Relaxed structures: Sr2TiOsO6

One point defect at a time was put into Sr2TiOsO6: O vacancy; Sr vacancy; Os vacancy. The perfect cell has 40 atoms. Its lattice was held, and the atoms relaxed.

Sr2TiOsO6 (Fm-3m), relaxed in r2SCAN+D3(BJ):
{"group": "Fm-3m", "cell": {"a": 7.821}, "sites": [["O", "24e", 0, 0, 0.2486], ["Os", "4b", 0, 0, 0.5], ["Sr", "8c", 0.25, 0.25, 0.25], ["Ti", "4a", 0, 0, 0]]}

A neutral O vacancy in Sr2TiOsO6 (Fm-3m), 40-atom cell, relaxed in r2SCAN:
{"group": "P4mm", "cell": {"a": 7.843, "c": 7.843}, "sites": [["O", "1a", 0, 0, 0.2346], ["O", "1b", 0.5, 0.5, 0.2479], ["O", "1b", 0.5, 0.5, 0.7511], ["O", "2c", 0, 0.5, 0.2504], ["O", "2c", 0, 0.5, 0.7479], ["O", "4e", 0, 0.2459, 0.9865], ["O", "4e", 0, 0.2471, 0.5109], ["O", "4f", 0.2469, 0.5, 0.498], ["O", "4f", 0.2514, 0.5, 0], ["Os", "1a", 0, 0, 0.5266], ["Os", "1b", 0.5, 0.5, 0.4987], ["Os", "2c", 0, 0.5, 0.997], ["Sr", "4d", 0.2493, 0.2493, 0.2498], ["Sr", "4d", 0.2543, 0.2543, 0.7517], ["Ti", "1a", 0, 0, 0.0068], ["Ti", "1b", 0.5, 0.5, 0.0017], ["Ti", "2c", 0, 0.5, 0.5016]]}

A neutral O vacancy in Sr2TiOsO6 (Fm-3m), 40-atom cell, relaxed in PBEsol:
{"group": "P4mm", "cell": {"a": 7.806, "c": 7.806}, "sites": [["O", "1a", 0, 0, 0.2405], ["O", "1b", 0.5, 0.5, 0.248], ["O", "1b", 0.5, 0.5, 0.7506], ["O", "2c", 0, 0.5, 0.2498], ["O", "2c", 0, 0.5, 0.7483], ["O", "4e", 0, 0.2464, 0.9887], ["O", "4e", 0, 0.2485, 0.5098], ["O", "4f", 0.2479, 0.5, 0.4979], ["O", "4f", 0.2511, 0.5, 0.9998], ["Os", "1a", 0, 0, 0.5216], ["Os", "1b", 0.5, 0.5, 0.4986], ["Os", "2c", 0, 0.5, 0.9973], ["Sr", "4d", 0.25, 0.25, 0.2503], ["Sr", "4d", 0.254, 0.254, 0.7505], ["Ti", "1a", 0, 0, 0.0078], ["Ti", "1b", 0.5, 0.5, 0.0009], ["Ti", "2c", 0, 0.5, 0.5009]]}

A neutral O vacancy in Sr2TiOsO6 (Fm-3m), 40-atom cell, relaxed in r2SCAN+D3(BJ):
{"group": "P4mm", "cell": {"a": 7.821, "c": 7.821}, "sites": [["O", "1a", 0, 0, 0.2356], ["O", "1b", 0.5, 0.5, 0.2479], ["O", "1b", 0.5, 0.5, 0.7511], ["O", "2c", 0, 0.5, 0.2505], ["O", "2c", 0, 0.5, 0.7478], ["O", "4e", 0, 0.2459, 0.9867], ["O", "4e", 0, 0.2475, 0.5107], ["O", "4f", 0.247, 0.5, 0.4979], ["O", "4f", 0.2514, 0.5, 0], ["Os", "1a", 0, 0, 0.527], ["Os", "1b", 0.5, 0.5, 0.4986], ["Os", "2c", 0, 0.5, 0.997], ["Sr", "4d", 0.2489, 0.2489, 0.2501], ["Sr", "4d", 0.2541, 0.2541, 0.7514], ["Ti", "1a", 0, 0, 0.0064], ["Ti", "1b", 0.5, 0.5, 0.0017], ["Ti", "2c", 0, 0.5, 0.5013]]}

A neutral Sr vacancy in Sr2TiOsO6 (Fm-3m), 40-atom cell, relaxed in r2SCAN:
{"group": "P-43m", "cell": {"a": 7.843}, "sites": [["O", "12i", 0.0001, 0.2545, 0.2545], ["O", "12i", 0.2496, 0.2496, 0.4998], ["Os", "4e", 0.2483, 0.2483, 0.2483], ["Sr", "1b", 0.5, 0.5, 0.5], ["Sr", "3c", 0, 0.5, 0.5], ["Sr", "3d", 0, 0, 0.5], ["Ti", "4e", 0.2449, 0.2449, 0.7551]]}

A neutral Sr vacancy in Sr2TiOsO6 (Fm-3m), 40-atom cell, relaxed in PBEsol:
{"group": "P-43m", "cell": {"a": 7.806}, "sites": [["O", "12i", 0.0003, 0.2545, 0.2545], ["O", "12i", 0.2497, 0.2497, 0.4997], ["Os", "4e", 0.2483, 0.2483, 0.2483], ["Sr", "1b", 0.5, 0.5, 0.5], ["Sr", "3c", 0, 0.5, 0.5], ["Sr", "3d", 0, 0, 0.5], ["Ti", "4e", 0.2453, 0.2453, 0.7547]]}

A neutral Sr vacancy in Sr2TiOsO6 (Fm-3m), 40-atom cell, relaxed in r2SCAN+D3(BJ):
{"group": "P-43m", "cell": {"a": 7.821}, "sites": [["O", "12i", 0.0001, 0.2544, 0.2544], ["O", "12i", 0.2497, 0.2497, 0.4999], ["Os", "4e", 0.2483, 0.2483, 0.2483], ["Sr", "1b", 0.5, 0.5, 0.5], ["Sr", "3c", 0, 0.5, 0.5], ["Sr", "3d", 0, 0, 0.5], ["Ti", "4e", 0.2449, 0.2449, 0.7551]]}

A neutral Os vacancy in Sr2TiOsO6 (Fm-3m), 40-atom cell, relaxed in r2SCAN:
39
Lattice="-5.5457 -5.5457 0 -5.5457 5.5457 0 0 0 -7.8427" pbc="T T T"
O -4.22 4.04 -7.842
O -4.055 1.292 -7.724
O -6.844 1.492 -7.726
O -5.549 -5.541 -6.018
O -8.245 -2.695 -5.929
O -2.851 -2.7 -5.929
O -5.56 -0.169 -5.876
Sr -5.54 -2.98 -5.725
Sr -8.525 0 -5.741
Sr -2.562 0.015 -5.731
Sr -5.556 2.995 -5.742
O -6.904 1.357 -4.026
O -4.192 1.353 -4.035
O -7.028 -4.062 -3.92
O -4.065 -4.067 -3.923
Ti -2.777 -2.772 -3.924
O -1.488 -1.477 -3.924
Os -5.549 0.001 -3.924
Ti -2.777 2.774 -3.924
O -4.07 4.064 -3.927
O -6.907 -1.351 -3.813
O -4.195 -1.355 -3.822
Sr -5.543 -2.992 -2.106
Sr -8.536 -0.013 -2.117
Sr -2.574 0.002 -2.107
Sr -5.559 2.982 -2.123
O -5.539 0.171 -1.971
O -8.248 2.702 -1.918
O -2.854 2.697 -1.918
O -0.004 -0.002 -1.829
O -4.255 -1.49 -0.121
O -7.044 -1.29 -0.123
O -6.879 -4.038 -0.006
Os -2.777 -2.772 -0.002
O -1.509 -1.33 -0.003
Ti -5.549 0.001 -0.002
Ti -0.004 0.001 -0.002
O -9.589 1.332 -0.001
Os -2.777 2.774 -0.002

A neutral Os vacancy in Sr2TiOsO6 (Fm-3m), 40-atom cell, relaxed in PBEsol:
39
Lattice="-5.5198 -5.5198 0 -5.5198 5.5198 0 0 0 -7.8061" pbc="T T T"
O -4.203 4.029 -7.804
O -4.04 1.297 -7.675
O -6.824 1.48 -7.667
O -5.522 -5.514 -5.974
O -8.194 -2.67 -5.894
O -2.858 -2.671 -5.894
O -5.527 -0.193 -5.843
Sr -5.516 -2.98 -5.687
Sr -8.499 0.002 -5.704
Sr -2.537 0.014 -5.695
Sr -5.528 2.996 -5.706
O -6.878 1.354 -4.032
O -4.168 1.353 -4.033
O -4.058 -4.058 -3.903
Ti -2.764 -2.759 -3.905
O -1.469 -1.46 -3.908
Os -5.523 0.001 -3.905
O -1.466 1.465 -3.901
Ti -2.764 2.761 -3.905
O -4.061 4.057 -3.91
O -6.879 -1.351 -3.778
O -4.169 -1.352 -3.778
Sr -5.518 -2.994 -2.105
Sr -8.51 -0.012 -2.116
Sr -2.547 0 -2.106
Sr -5.53 2.983 -2.124
O -5.52 0.195 -1.968
O -8.189 2.673 -1.917
O -2.853 2.672 -1.917
O -0.005 -0.004 -1.836
O -4.223 -1.478 -0.144
O -7.007 -1.294 -0.135
O -6.844 -4.027 -0.006
Os -2.764 -2.759 -0.002
O -1.494 -1.321 -0.001
Ti -5.523 0.001 -0.002
Ti -0.004 0.001 -0.002
O -9.553 1.323 -0.003
Os -2.764 2.761 -0.002

A neutral Os vacancy in Sr2TiOsO6 (Fm-3m), 40-atom cell, relaxed in r2SCAN+D3(BJ):
39
Lattice="-5.5303 -5.5303 0 -5.5303 5.5303 0 0 0 -7.821" pbc="T T T"
O -9.562 1.324 -7.819
O -4.041 1.285 -7.691
O -6.823 1.489 -7.688
O -0.002 0 -5.996
O -8.217 -2.675 -5.911
O -2.852 -2.679 -5.91
O -5.542 -0.189 -5.86
Sr -5.525 -2.973 -5.708
Sr -8.5 0.001 -5.726
Sr -2.555 0.014 -5.714
Sr -5.539 2.988 -5.725
O -6.889 1.351 -4.03
O -4.182 1.354 -4.036
O -4.06 -4.057 -3.915
Ti -2.769 -2.764 -3.913
O -1.477 -1.472 -3.911
Os -5.534 0.001 -3.913
O -1.478 1.473 -3.913
Ti -2.769 2.766 -3.913
O -4.06 4.059 -3.913
O -6.886 -1.352 -3.79
O -4.178 -1.349 -3.796
Sr -5.529 -2.986 -2.101
Sr -8.513 -0.011 -2.112
Sr -2.568 0.002 -2.1
Sr -5.543 2.976 -2.117
O -5.526 0.191 -1.966
O -8.216 2.681 -1.915
O -2.851 2.677 -1.915
O -0.005 0.003 -1.829
O -4.245 -1.486 -0.138
O -7.026 -1.283 -0.135
O -6.855 -4.025 -0.001
Os -2.769 -2.764 -0.002
O -1.506 -1.322 -0.007
Ti -5.534 0.001 -0.002
Ti -0.004 0.001 -0.002
Os -2.769 2.766 -0.002
O -4.213 4.027 -0.004
